Relaxed structures: LiSeAsS

In LiSeAsS, every As atom was replaced by P or Sb. Each began in the structure of LiSeAsS, and the atoms and the lattice relaxed within its symmetry.

LiSeAsS (Pm), relaxed in vdW-DF2 (VASP):
{"group": "Pm", "cell": {"a": 4.189, "b": 3.922, "c": 5.794, "beta": 96.41}, "sites": [["As", "1b", 0.5216, 0.5, 0.4227], ["Li", "1a", 0.0446, 0, 0.9924], ["S", "1b", 0.4436, 0.5, 0.0347], ["Se", "1a", 0.9326, 0, 0.518]]}

LiSeAsS (Pm), relaxed in r2SCANh+SOC (our DFT code):
{"group": "Pm", "cell": {"a": 3.931, "b": 3.743, "c": 5.67, "beta": 94.41}, "sites": [["As", "1b", 0.5327, 0.5, 0.4204], ["Li", "1a", 0.9864, 0, 0.9991], ["S", "1b", 0.4754, 0.5, 0.0356], ["Se", "1a", 0.9479, 0, 0.5125]]}

LiSeAsS (Pm), relaxed in HSE06 (our DFT code):
{"group": "Pm", "cell": {"a": 3.925, "b": 3.727, "c": 5.688, "beta": 94.42}, "sites": [["As", "1b", 0.531, 0.5, 0.4207], ["Li", "1a", 0.9893, 0, 0.9995], ["S", "1b", 0.4749, 0.5, 0.0364], ["Se", "1a", 0.9471, 0, 0.511]]}

LiSeAsS (Pm), relaxed in rev-vdW-DF2 (CP2K):
{"group": "Pm", "cell": {"a": 3.9, "b": 3.791, "c": 5.642, "beta": 93.77}, "sites": [["As", "1b", 0.5263, 0.5, 0.4225], ["Li", "1a", 0.9808, 0, 0.9997], ["S", "1b", 0.4724, 0.5, 0.0276], ["Se", "1a", 0.9629, 0, 0.5178]]}

LiSePS (Pm), relaxed in vdW-DF2 (VASP):
{"group": "Pm", "cell": {"a": 4.095, "b": 3.755, "c": 5.726, "beta": 96.69}, "sites": [["Li", "1a", 0.0115, 0, 0.9968], ["P", "1b", 0.5359, 0.5, 0.4122], ["S", "1b", 0.4656, 0.5, 0.0452], ["Se", "1a", 0.9294, 0, 0.5135]]}

LiSePS (Pm), relaxed in r2SCAN (our DFT code):
{"group": "Pm", "cell": {"a": 3.872, "b": 3.615, "c": 5.603, "beta": 94.97}, "sites": [["Li", "1a", 0.9842, 0, 0.0005], ["P", "1b", 0.5407, 0.5, 0.4138], ["S", "1b", 0.4764, 0.5, 0.0452], ["Se", "1a", 0.941, 0, 0.5082]]}

LiSePS (Pm), relaxed in HSE06 (our DFT code):
{"group": "Pm", "cell": {"a": 3.872, "b": 3.578, "c": 5.629, "beta": 95.17}, "sites": [["Li", "1a", 0.9871, 0, 0.0009], ["P", "1b", 0.5404, 0.5, 0.4138], ["S", "1b", 0.4772, 0.5, 0.0471], ["Se", "1a", 0.9377, 0, 0.5059]]}

LiSeSbS (Pm), relaxed in PBEsol (our DFT code):
{"group": "Pm", "cell": {"a": 3.97, "b": 3.968, "c": 5.598, "beta": 90.49}, "sites": [["Li", "1a", 0.9905, 0, 0.9984], ["S", "1b", 0.4804, 0.5, 0.0149], ["Sb", "1b", 0.4906, 0.5, 0.441], ["Se", "1a", 0.981, 0, 0.5135]]}

LiSeSbS (Pm), relaxed in r2SCAN (our DFT code):
{"group": "Pm", "cell": {"a": 4.108, "b": 4.007, "c": 5.734, "beta": 93.39}, "sites": [["Li", "1a", 0.0411, 0, 0.9936], ["S", "1b", 0.4471, 0.5, 0.025], ["Sb", "1b", 0.5038, 0.5, 0.4386], ["Se", "1a", 0.9503, 0, 0.5105]]}

LiSeSbS (Pm), relaxed in r2SCANh+SOC (our DFT code):
{"group": "Pm", "cell": {"a": 4.123, "b": 4.0, "c": 5.73, "beta": 93.87}, "sites": [["Li", "1a", 0.0461, 0, 0.9928], ["S", "1b", 0.4434, 0.5, 0.0264], ["Sb", "1b", 0.5062, 0.5, 0.439], ["Se", "1a", 0.9467, 0, 0.5095]]}

LiSeSbS (Pm), relaxed in HSE06 (our DFT code):
{"group": "Pm", "cell": {"a": 4.144, "b": 3.99, "c": 5.714, "beta": 94.18}, "sites": [["Li", "1a", 0.0582, 0, 0.9927], ["S", "1b", 0.4376, 0.5, 0.0259], ["Sb", "1b", 0.505, 0.5, 0.4402], ["Se", "1a", 0.9416, 0, 0.5088]]}

LiSeSbS (Pm), relaxed in rev-vdW-DF2 (CP2K):
{"group": "Pm", "cell": {"a": 4.089, "b": 4.048, "c": 5.728, "beta": 92.33}, "sites": [["Li", "1a", 0.0136, 0, 0.9943], ["S", "1b", 0.4592, 0.5, 0.0171], ["Sb", "1b", 0.5014, 0.5, 0.4392], ["Se", "1a", 0.9683, 0, 0.5171]]}

LiSeSbS (Pm), held on the lattice of LiSeAsS, relaxed in PBEsol (our DFT code):
{"group": "Pm", "cell": {"a": 3.821, "b": 3.727, "c": 5.544, "beta": 93.21}, "sites": [["Li", "1a", 0.9751, 0, 0.9994], ["S", "1b", 0.4711, 0.5, 0.0055], ["Sb", "1b", 0.4995, 0.5, 0.4375], ["Se", "1a", 0.9967, 0, 0.5253]]}

LiSeSbS (Pm), held on the lattice of LiSeAsS, relaxed in vdW-DF2 (VASP):
{"group": "Pm", "cell": {"a": 4.188, "b": 3.921, "c": 5.792, "beta": 96.37}, "sites": [["Li", "1a", 0.049, 0, 0.9857], ["S", "1b", 0.4302, 0.5, 0.018], ["Sb", "1b", 0.5022, 0.5, 0.44], ["Se", "1a", 0.9611, 0, 0.524]]}

LiSeSbS (Pm), held on the lattice of LiSeAsS, relaxed in r2SCAN (our DFT code):
{"group": "Pm", "cell": {"a": 3.932, "b": 3.753, "c": 5.673, "beta": 94.24}, "sites": [["Li", "1a", 0.9805, 0, 0.9942], ["S", "1b", 0.4663, 0.5, 0.0168], ["Sb", "1b", 0.5067, 0.5, 0.4363], ["Se", "1a", 0.9889, 0, 0.5205]]}

LiSeSbS (Pm), held on the lattice of LiSeAsS, relaxed in HSE06 (our DFT code):
{"group": "Pm", "cell": {"a": 3.925, "b": 3.726, "c": 5.688, "beta": 94.43}, "sites": [["Li", "1a", 0.9831, 0, 0.9939], ["S", "1b", 0.4664, 0.5, 0.0176], ["Sb", "1b", 0.5091, 0.5, 0.4353], ["Se", "1a", 0.9838, 0, 0.5209]]}
